Relaxed surfaces of TiWB (Cmcm)

Miller indices refer to the conventional cell with roughly a = 3.2 Å, b = 14.9 Å, c = 3.1 Å. A slab's termination, or an adsorbate's site, needn't be the most stable one. Unless it was free, the lattice is the bulk crystal's, which may come from another functional.

A (111) slab (8 B, 8 Ti and 8 W atoms), relaxed in r2SCAN:
24
Lattice="4.466 0 0 -1.1613 7.463 0 0 0 22.3179" pbc="T T F"
B 4.016 0.163 7.513
Ti 1.784 0.831 7.557
W 4.055 2.499 7.778
W 1.838 3.922 7.994
Ti -0.456 5.645 8.241
B 1.806 6.438 8.282
B 0.719 7.184 9.586
Ti 4.107 0.507 9.75
W 1.881 2.172 9.933
W -0.345 3.649 10.154
Ti 1.886 5.305 10.393
B -0.355 6.071 10.525
B 3.036 6.854 11.793
Ti 1.957 0.157 11.925
W -0.278 1.813 12.164
W 1.962 3.289 12.385
Ti -0.265 4.954 12.568
B 1.962 5.741 12.732
B 0.875 6.487 14.036
Ti 3.137 7.28 14.077
W 2.004 1.54 14.324
W -0.213 2.963 14.54
Ti 2.059 4.631 14.761
B -0.173 5.299 14.805

A (111) slab with CO added as an adsorbate (16 B, 1 C, 1 O, 16 Ti and 16 W atoms), relaxed in r2SCAN with the first 24 atoms held:
50
Lattice="3.3047 7.463 0 -8.9321 0 0 0 0 22.3179" pbc="T T F"
B -4.917 0.163 6.263
B -0.451 0.163 6.263
Ti -7.148 0.831 6.307
Ti -2.682 0.831 6.307
W -4.877 2.499 6.528
W -0.411 2.499 6.528
W -7.094 3.922 6.744
W -2.628 3.922 6.744
Ti -4.922 5.645 6.991
Ti -0.456 5.645 6.991
B -2.66 6.438 7.032
B 1.806 6.438 7.032
B -3.747 7.184 8.336
B 0.719 7.184 8.336
Ti -4.825 0.507 8.5
Ti -0.359 0.507 8.5
W -7.052 2.172 8.683
W -2.585 2.172 8.683
W -4.811 3.649 8.904
W -0.345 3.649 8.904
Ti -2.58 5.305 9.143
Ti 1.886 5.305 9.143
B -4.821 6.071 9.275
B -0.355 6.071 9.275
B 3.032 6.853 10.537
B -1.429 6.863 10.551
Ti -6.98 0.149 10.669
Ti -2.503 0.164 10.682
W -4.749 1.823 10.917
W -0.271 1.811 10.925
W -6.967 3.285 11.144
W -2.496 3.286 11.138
Ti -4.732 4.958 11.3
Ti -0.261 4.962 11.315
B -2.499 5.744 11.483
B 1.96 5.733 11.48
B -3.626 6.454 12.762
B 0.887 6.48 12.783
Ti 3.131 7.249 12.824
Ti -1.334 7.268 12.859
W -2.433 1.535 13.085
W -6.973 1.483 13.154
W -4.645 3.029 13.3
W -0.247 2.966 13.304
Ti 2.029 4.618 13.501
Ti -2.356 4.656 13.506
B -4.642 5.252 13.538
B -0.161 5.302 13.549
C -5.412 1.302 14.331
O -4.127 1.19 14.583

A (111) slab with CO added as an adsorbate (16 B, 1 C, 1 O, 16 Ti and 16 W atoms), relaxed in r2SCAN with the first 24 atoms held:
50
Lattice="3.3047 7.463 0 -8.9321 0 0 0 0 22.3179" pbc="T T F"
B -4.917 0.163 6.263
B -0.451 0.163 6.263
Ti -7.148 0.831 6.307
Ti -2.682 0.831 6.307
W -4.877 2.499 6.528
W -0.411 2.499 6.528
W -7.094 3.922 6.744
W -2.628 3.922 6.744
Ti -4.922 5.645 6.991
Ti -0.456 5.645 6.991
B -2.66 6.438 7.032
B 1.806 6.438 7.032
B -3.747 7.184 8.336
B 0.719 7.184 8.336
Ti -4.825 0.507 8.5
Ti -0.359 0.507 8.5
W -7.052 2.172 8.683
W -2.585 2.172 8.683
W -4.811 3.649 8.904
W -0.345 3.649 8.904
Ti -2.58 5.305 9.143
Ti 1.886 5.305 9.143
B -4.821 6.071 9.275
B -0.355 6.071 9.275
B -1.418 6.863 10.544
B 3.034 6.853 10.544
Ti -6.978 0.141 10.638
Ti -2.503 0.158 10.679
W -4.748 1.823 10.943
W -0.278 1.817 10.922
W -6.969 3.296 11.126
W -2.503 3.297 11.148
Ti -4.721 4.951 11.317
Ti -0.256 4.958 11.324
B 1.969 5.725 11.489
B -2.49 5.758 11.478
B -3.576 6.522 12.753
B 0.888 6.479 12.786
Ti 3.133 7.245 12.836
Ti -1.297 7.301 12.829
W -6.959 1.537 13.088
W -2.451 1.559 13.089
W -0.239 2.965 13.299
W -4.596 3.029 13.374
Ti -2.373 4.694 13.52
B -4.585 5.343 13.521
Ti -6.868 4.615 13.588
B -0.158 5.309 13.56
C -6.448 2.541 14.654
O -6.012 3.543 15.285

A (111) slab (16 B, 16 Ti and 16 W atoms), relaxed in HSE06+D4 with the first 24 atoms held:
48
Lattice="3.3047 7.463 0 -8.9321 0 0 0 0 22.3179" pbc="T T F"
B -4.917 0.163 6.263
B -0.451 0.163 6.263
Ti -7.148 0.831 6.307
Ti -2.682 0.831 6.307
W -4.877 2.499 6.528
W -0.411 2.499 6.528
W -7.094 3.922 6.744
W -2.628 3.922 6.744
Ti -4.922 5.645 6.991
Ti -0.456 5.645 6.991
B -2.66 6.438 7.032
B 1.806 6.438 7.032
B -3.747 7.184 8.336
B 0.719 7.184 8.336
Ti -4.825 0.507 8.5
Ti -0.359 0.507 8.5
W -7.052 2.172 8.683
W -2.585 2.172 8.683
W -4.811 3.649 8.904
W -0.345 3.649 8.904
Ti -2.58 5.305 9.143
Ti 1.886 5.305 9.143
B -4.821 6.071 9.275
B -0.355 6.071 9.275
B -1.434 6.862 10.517
B 3.032 6.862 10.517
Ti -6.979 0.15 10.652
Ti -2.513 0.15 10.652
W -4.749 1.812 10.888
W -0.283 1.812 10.888
W -6.977 3.291 11.109
W -2.511 3.291 11.109
Ti -4.733 4.961 11.285
Ti -0.267 4.961 11.285
B -2.51 5.739 11.447
B 1.956 5.739 11.447
B -3.607 6.483 12.72
B 0.859 6.483 12.72
Ti -1.326 7.273 12.782
Ti 3.14 7.273 12.782
W -6.939 1.539 13.018
W -2.473 1.539 13.018
W -4.688 2.964 13.248
W -0.222 2.964 13.248
Ti -2.419 4.649 13.463
Ti 2.047 4.649 13.463
B -4.654 5.292 13.496
B -0.188 5.292 13.496

A (111) slab with CO added as an adsorbate (16 B, 1 C, 1 O, 16 Ti and 16 W atoms), relaxed in HSE06+D4 with the first 24 atoms held:
50
Lattice="3.3047 7.463 0 -8.9321 0 0 0 0 22.3179" pbc="T T F"
B -4.917 0.163 6.263
B -0.451 0.163 6.263
Ti -7.148 0.831 6.307
Ti -2.682 0.831 6.307
W -4.877 2.499 6.528
W -0.411 2.499 6.528
W -7.094 3.922 6.744
W -2.628 3.922 6.744
Ti -4.922 5.645 6.991
Ti -0.456 5.645 6.991
B -2.66 6.438 7.032
B 1.806 6.438 7.032
B -3.747 7.184 8.336
B 0.719 7.184 8.336
Ti -4.825 0.507 8.5
Ti -0.359 0.507 8.5
W -7.052 2.172 8.683
W -2.585 2.172 8.683
W -4.811 3.649 8.904
W -0.345 3.649 8.904
Ti -2.58 5.305 9.143
Ti 1.886 5.305 9.143
B -4.821 6.071 9.275
B -0.355 6.071 9.275
B -1.433 6.871 10.525
B 3.027 6.859 10.513
Ti -6.984 0.141 10.64
Ti -2.504 0.157 10.653
W -4.753 1.819 10.884
W -0.275 1.807 10.895
W -6.971 3.287 11.114
W -2.501 3.291 11.108
Ti -4.737 4.963 11.266
Ti -0.267 4.97 11.281
B -2.507 5.741 11.446
B 1.953 5.728 11.445
B -3.642 6.454 12.707
B 0.876 6.482 12.726
Ti 3.126 7.245 12.777
Ti -1.338 7.268 12.803
W -2.443 1.544 13.027
W -6.976 1.479 13.096
W -4.655 3.034 13.246
W -0.257 2.971 13.252
Ti 2.011 4.63 13.45
Ti -2.368 4.672 13.456
B -4.656 5.248 13.482
B -0.173 5.301 13.49
C -5.411 1.303 14.245
O -4.132 1.21 14.497
